Relaxed surfaces of Ir2Si (Pnma)

Miller indices refer to the conventional cell with roughly a = 5.3 Å, b = 4.0 Å, c = 7.6 Å. A slab's termination, or an adsorbate's site, needn't be the most stable one. Unless it was free, the lattice is the bulk crystal's, which may come from another functional.

A (001) slab (16 Ir and 8 Si atoms), relaxed in r2SCAN:
24
Lattice="3.9846 0 0 0 5.2803 0 0 0 28.527" pbc="T T F"
Ir 2.988 1.719 7.337
Si 2.988 4.116 7.477
Ir 0.996 0.048 8.082
Ir 0.996 2.763 8.858
Si 2.988 1.556 9.679
Ir 2.988 4.42 9.917
Ir 0.996 0.859 10.988
Si 0.996 3.724 11.191
Ir 2.988 2.511 11.986
Ir 2.988 5.156 12.731
Si 0.996 1.098 13.474
Ir 0.996 3.49 13.689
Ir 2.988 1.791 14.838
Si 2.988 4.182 15.053
Ir 0.996 0.124 15.796
Ir 0.996 2.77 16.541
Si 2.988 1.556 17.336
Ir 2.988 4.421 17.539
Ir 0.996 0.86 18.61
Si 0.996 3.725 18.848
Ir 2.988 2.518 19.669
Ir 2.988 5.232 20.445
Si 0.996 1.164 21.05
Ir 0.996 3.561 21.19

A (013) slab (40 Ir and 20 Si atoms), relaxed in r2SCAN:
60
Lattice="5.2803 0 0 0 14.2034 0 0 0 23.574" pbc="T T F"
Si 1.53 1.688 7.437
Ir 2.523 6.265 7.355
Si 1.111 8.789 7.437
Ir 0.117 13.367 7.355
Ir 0.874 4.13 7.501
Ir 1.766 11.232 7.501
Ir 4.419 1.796 7.619
Si 3.788 4.265 7.551
Ir 3.501 8.898 7.619
Si 4.132 11.367 7.551
Ir 5.151 6.728 7.75
Ir 2.77 13.83 7.75
Ir 2.526 2.955 9.346
Ir 0.114 10.057 9.346
Si 1.083 5.474 9.475
Si 1.557 12.576 9.475
Ir 0.828 0.746 9.627
Ir 1.812 7.848 9.627
Si 3.694 0.867 9.705
Ir 3.501 5.578 9.708
Si 4.227 7.969 9.705
Ir 4.42 12.68 9.708
Ir 5.157 3.351 9.94
Ir 2.764 10.453 9.94
Ir 0.108 6.697 11.436
Ir 2.532 13.799 11.436
Si 1.103 2.116 11.674
Ir 1.772 4.514 11.714
Si 1.538 9.218 11.674
Ir 0.868 11.615 11.714
Ir 3.508 2.193 11.86
Si 4.178 4.591 11.9
Ir 4.412 9.295 11.86
Si 3.743 11.693 11.9
Ir 5.172 0.01 12.138
Ir 2.748 7.112 12.138
Ir 0.123 3.356 13.635
Ir 2.517 10.458 13.635
Ir 1.779 1.129 13.866
Si 1.587 5.84 13.869
Ir 4.452 5.961 13.947
Ir 0.861 8.231 13.866
Si 1.054 12.942 13.869
Ir 3.468 13.062 13.947
Si 4.197 1.233 14.099
Si 3.723 8.335 14.099
Ir 2.754 3.752 14.228
Ir 5.166 10.854 14.228
Ir 2.511 7.081 15.824
Ir 0.129 14.183 15.824
Si 1.492 2.442 16.023
Ir 0.861 4.911 15.955
Si 1.148 9.544 16.023
Ir 1.779 12.013 15.955
Ir 4.407 2.577 16.073
Si 3.751 5.019 16.137
Ir 3.514 9.679 16.073
Si 4.17 12.121 16.137
Ir 2.757 0.442 16.219
Ir 5.164 7.543 16.219

A (210) slab (40 Ir and 20 Si atoms), relaxed in r2SCAN:
60
Lattice="7.6708 0 0 0 9.5599 0 0 0 24.0207" pbc="T T F"
Ir 1.404 0.4 7.301
Si 0.861 2.725 7.275
Ir 2.431 5.18 7.301
Si 2.975 7.505 7.275
Ir 3.3 2.441 7.578
Ir 0.536 7.221 7.578
Si 4.786 4.419 7.829
Ir 7.252 4.692 7.799
Si 6.72 9.199 7.829
Ir 4.254 9.472 7.799
Ir 6.148 2.062 8.001
Ir 5.359 6.842 8.001
Ir 1.618 3.636 9.401
Ir 2.217 8.416 9.401
Si 3.071 1.146 9.528
Si 0.764 5.926 9.528
Ir 0.583 1.092 9.727
Ir 3.252 5.871 9.727
Ir 4.456 3.297 9.982
Ir 7.05 8.077 9.982
Si 6.942 3.169 10.062
Si 4.564 7.949 10.062
Ir 5.396 0.701 10.249
Ir 6.11 5.481 10.249
Ir 2.299 2.193 11.575
Ir 1.537 6.973 11.575
Si 3.062 4.53 11.68
Si 0.774 9.31 11.68
Ir 0.572 4.386 11.87
Ir 3.263 9.166 11.87
Ir 7.098 1.852 12.15
Ir 4.408 6.632 12.15
Si 4.609 1.708 12.341
Si 6.897 6.488 12.341
Ir 5.372 4.045 12.446
Ir 6.134 8.825 12.446
Ir 1.56 0.758 13.772
Ir 2.275 5.538 13.772
Ir 3.215 2.941 14.039
Si 0.728 3.069 13.959
Ir 0.621 7.721 14.039
Si 3.107 7.849 13.959
Ir 4.418 0.367 14.294
Ir 7.088 5.147 14.294
Si 6.907 0.313 14.493
Si 4.6 5.093 14.493
Ir 6.052 2.602 14.62
Ir 5.454 7.382 14.62
Ir 1.523 4.176 16.02
Ir 2.312 8.956 16.02
Ir 0.418 1.546 16.221
Si 2.885 1.82 16.192
Ir 3.417 6.326 16.221
Si 0.951 6.599 16.192
Ir 4.371 3.797 16.442
Ir 7.135 8.577 16.442
Ir 5.24 1.059 16.72
Si 6.81 3.513 16.746
Ir 6.267 5.838 16.72
Si 4.696 8.293 16.746

A (012) slab (32 Ir and 16 Si atoms), relaxed in r2SCAN:
48
Lattice="5.2803 0 0 0 11.0612 0 0 0 25.1087" pbc="T T F"
Si 1.594 8.527 7.326
Ir 4.491 8.623 7.498
Ir 0.137 6.032 7.7
Ir 2.776 6.554 7.983
Ir 1.783 3.966 8.202
Si 4.138 4.125 8.234
Si 1.132 1.631 8.578
Ir 3.549 1.711 8.729
Ir 2.587 10.182 8.722
Ir 5.237 10.706 9.212
Ir 0.848 8.059 9.605
Si 3.705 8.226 9.686
Si 1.567 5.697 9.911
Ir 4.419 5.871 10.118
Ir 0.096 3.212 10.241
Ir 2.756 3.717 10.75
Ir 1.797 1.085 10.883
Si 4.206 1.216 10.965
Si 1.081 9.829 11.27
Ir 3.494 9.924 11.46
Ir 2.53 7.307 11.605
Ir 5.183 7.84 12.198
Ir 0.87 5.207 12.268
Si 3.745 5.348 12.445
Si 1.535 2.842 12.663
Ir 4.41 2.984 12.84
Ir 0.098 0.351 12.911
Ir 2.751 0.884 13.504
Ir 1.787 9.327 13.649
Si 4.199 9.423 13.838
Si 1.075 6.975 14.144
Ir 3.483 7.106 14.226
Ir 2.524 4.473 14.359
Ir 5.185 4.979 14.868
Ir 0.861 2.32 14.99
Si 3.713 2.493 15.198
Si 1.575 11.025 15.423
Ir 4.432 0.131 15.504
Ir 0.043 8.546 15.896
Ir 1.731 6.479 16.38
Ir 2.693 9.07 16.386
Si 4.148 6.559 16.531
Si 1.143 4.066 16.875
Ir 3.498 4.225 16.907
Ir 2.505 1.637 17.126
Ir 5.143 2.159 17.408
Ir 0.79 10.629 17.611
Si 3.687 10.725 17.783

A (112) slab (40 Ir and 20 Si atoms), relaxed in r2SCAN:
60
Lattice="6.6151 0 0 -1.8147 9.9653 0 0 0 25.7854" pbc="T T F"
Si -1.11 9.746 7.436
Si 4.949 2.644 7.512
Ir 0.185 4.352 7.506
Ir 2.896 1.319 7.65
Ir 2.154 6.19 7.807
Ir 4.599 7.434 7.935
Ir 0.797 8.604 8.213
Ir 3.227 9.791 8.217
Si 2.182 3.546 8.398
Ir 4.259 4.713 8.498
Ir 0.295 1.805 8.62
Si -0.076 6.369 8.707
Si 2.906 7.747 9.531
Si 2.671 0.559 9.869
Ir 4.449 2.288 9.882
Ir -1.277 9.332 9.989
Ir -0.198 4.276 10.16
Ir 2.327 5.372 10.331
Ir 4.854 6.647 10.601
Ir 1.915 2.7 10.839
Ir 0.79 7.707 10.789
Si -0.225 1.526 11.012
Ir 2.783 9.689 11.086
Si 4.242 4.305 11.262
Si 0.56 5.663 12.068
Ir 2.018 0.254 12.234
Si 5.067 8.427 12.314
Ir 2.9 7.288 12.483
Ir 4.001 2.232 12.608
Ir -0.076 3.339 12.746
Ir 2.476 4.596 13.039
Ir 5.014 5.703 13.177
Ir 6.115 0.647 13.303
Si 2.133 9.473 13.472
Ir 0.382 7.681 13.552
Si 1.84 2.272 13.718
Si 4.773 3.63 14.524
Ir 4.418 8.211 14.7
Si 2.625 6.409 14.774
Ir 0.485 5.235 14.946
Ir 1.61 0.228 14.997
Ir 4.161 1.288 15.184
Ir 0.073 2.563 15.455
Ir 2.598 3.658 15.625
Ir 1.862 8.569 15.796
Ir 4.566 5.647 15.904
Si -0.271 7.376 15.917
Si 6.11 0.188 16.254
Si 2.476 1.566 17.078
Ir 2.105 6.13 17.165
Ir 4.756 3.222 17.288
Si 0.218 4.389 17.388
Ir 3.974 8.109 17.568
Ir -0.211 9.296 17.573
Ir 4.416 0.501 17.851
Ir 0.246 1.745 17.979
Ir -0.496 6.616 18.136
Ir 2.215 3.583 18.28
Si 4.066 5.29 18.273
Si 1.695 8.154 18.349

A (011) slab (24 Ir and 12 Si atoms), relaxed in r2SCAN:
36
Lattice="5.2803 0 0 0 8.644 0 0 0 23.8749" pbc="T T F"
Si 1.069 0.787 7.298
Si 1.571 5.109 7.298
Ir 3.478 0.883 7.463
Ir 4.442 5.205 7.463
Ir 0.052 2.752 8.17
Ir 2.589 7.074 8.17
Ir 2.688 3.349 8.458
Ir 5.233 7.671 8.458
Ir 1.785 0.93 9.607
Ir 0.855 5.252 9.607
Si 4.204 1.141 9.66
Si 3.716 5.463 9.66
Si 1.567 3.168 10.662
Si 1.073 7.489 10.662
Ir 4.431 3.342 10.8
Ir 3.49 7.664 10.8
Ir 0.099 0.885 11.746
Ir 2.541 5.207 11.746
Ir 2.739 1.6 12.129
Ir 5.181 5.922 12.129
Ir 0.85 3.465 13.075
Ir 1.791 7.787 13.075
Si 3.713 3.64 13.213
Si 4.207 7.962 13.213
Si 1.564 1.344 14.215
Si 1.076 5.666 14.215
Ir 4.425 1.555 14.268
Ir 3.495 5.877 14.268
Ir 2.593 3.459 15.416
Ir 0.048 7.781 15.416
Ir 5.229 4.055 15.705
Ir 2.692 8.377 15.705
Ir 0.838 1.602 16.412
Ir 1.802 5.924 16.412
Si 3.709 1.698 16.577
Si 4.211 6.02 16.577

A (111) slab (32 Ir and 16 Si atoms), relaxed in r2SCAN:
48
Lattice="6.6151 0 0 2.4002 8.304 0 0 0 25.9139" pbc="T T F"
Ir 2.736 7.217 7.424
Si 7.272 5.781 7.516
Si 6.285 1.268 7.641
Ir 4.985 6.044 8.319
Ir 6.84 8.082 8.269
Ir 6.44 3.561 8.499
Ir 2.585 4.76 8.554
Ir 3.927 2.381 8.849
Ir 2.002 0.465 9.006
Si 1.707 2.777 9.677
Si 2.649 7.067 9.692
Ir 6.112 1.145 10.021
Si 4.754 4.356 10.039
Ir 7.138 5.965 10.092
Si 3.914 0.059 10.514
Ir 4.592 6.662 11.046
Ir 2.621 4.627 11.274
Ir 6.665 3.567 11.425
Ir 4.141 2.273 11.563
Ir 1.624 1.188 11.694
Ir 8.619 7.508 11.999
Si 6.892 5.78 12.544
Si 6.074 1.572 12.797
Ir 6.122 8.18 12.901
Ir 4.708 4.774 13.013
Si 2.355 3.078 13.117
Si 3.938 7.173 13.37
Ir 2.211 5.446 13.915
Ir 6.806 3.461 14.22
Ir 4.289 2.376 14.351
Ir 1.765 1.083 14.489
Ir 5.808 0.023 14.64
Ir 6.238 6.291 14.868
Si 4.516 4.59 15.4
Ir 3.692 6.988 15.822
Si 3.676 0.293 15.875
Ir 2.317 3.505 15.893
Si 6.723 1.872 16.237
Si 8.181 5.887 16.221
Ir 6.428 4.184 16.908
Ir 4.503 2.268 17.064
Ir 1.989 1.088 17.415
Ir 8.245 8.193 17.36
Ir 3.99 4.872 17.645
Ir 5.845 6.909 17.595
Si 2.145 3.381 18.273
Si 3.558 7.172 18.398
Ir 8.094 5.736 18.49
